Relaxed structures from a DFT study of one Co atom on free-standing graphene with a single C vacancy, at 4% biaxial tension

They can include metastable forms and reference structures, such as a clean host or a free molecule. Learned potentials proposed many of the starting structures, and made any amorphous part.

A slab (C71Co, net moment 3 μB), relaxed in r2SCAN+rVV10:
72
Lattice="15.3176 0 0 -7.6588 13.2655 0 0 0 14" pbc="T T F"
C 7.657 0 6.579
C 2.571 1.485 6.614
C 5.115 1.473 6.584
C 7.657 1.473 6.58
C 10.199 1.473 6.583
C 12.743 1.486 6.614
C 3.832 2.214 6.591
C 6.383 2.212 6.581
C 8.931 2.212 6.581
C 11.482 2.214 6.59
C -1.294 2.264 6.624
C 1.29 2.264 6.624
C -1.29 3.726 6.59
C 1.286 3.726 6.59
C 3.833 3.695 6.584
C 6.382 3.686 6.581
C 8.932 3.686 6.581
C 11.481 3.695 6.583
C -2.565 4.444 6.581
C -0.002 4.448 6.587
C 2.561 4.444 6.582
C 5.106 4.424 6.581
C 7.657 4.422 6.581
C 10.208 4.424 6.581
C -2.558 5.907 6.579
C -0.002 5.912 6.58
C 2.554 5.907 6.579
C 5.103 5.896 6.58
C 7.657 5.894 6.581
C 10.211 5.896 6.58
C -3.831 6.633 6.579
C -1.278 6.641 6.579
C 1.275 6.641 6.579
C 3.827 6.633 6.579
C 6.38 6.631 6.581
C 8.934 6.63 6.581
C -3.823 8.099 6.579
C -1.276 8.108 6.578
C 1.272 8.108 6.579
C 3.819 8.099 6.579
C 6.374 8.097 6.584
C 8.94 8.097 6.583
C -5.094 8.824 6.581
C -2.548 8.84 6.579
C -0.002 8.844 6.579
C 2.544 8.839 6.579
C 5.09 8.824 6.581
C 7.657 8.839 6.59
C -5.079 10.287 6.59
C -2.541 10.31 6.58
C -0.002 10.315 6.578
C 2.537 10.31 6.58
C 5.075 10.287 6.59
C 7.657 10.295 6.614
C -6.347 11.015 6.624
C -3.809 11.042 6.587
C 3.805 11.042 6.587
C 6.343 11.015 6.624
C -1.271 11.051 6.579
C 1.267 11.051 6.579
C -3.79 12.519 6.59
C -1.267 12.525 6.579
C 1.264 12.525 6.579
C 3.787 12.519 6.59
C -5.055 13.253 6.625
C -2.531 13.264 6.581
C 2.527 13.264 6.581
C 5.051 13.253 6.624
C -0.002 1.629 6.7
C -6.251 12.451 6.702
C 6.247 12.451 6.7
Co 15.315 0.001 7.422
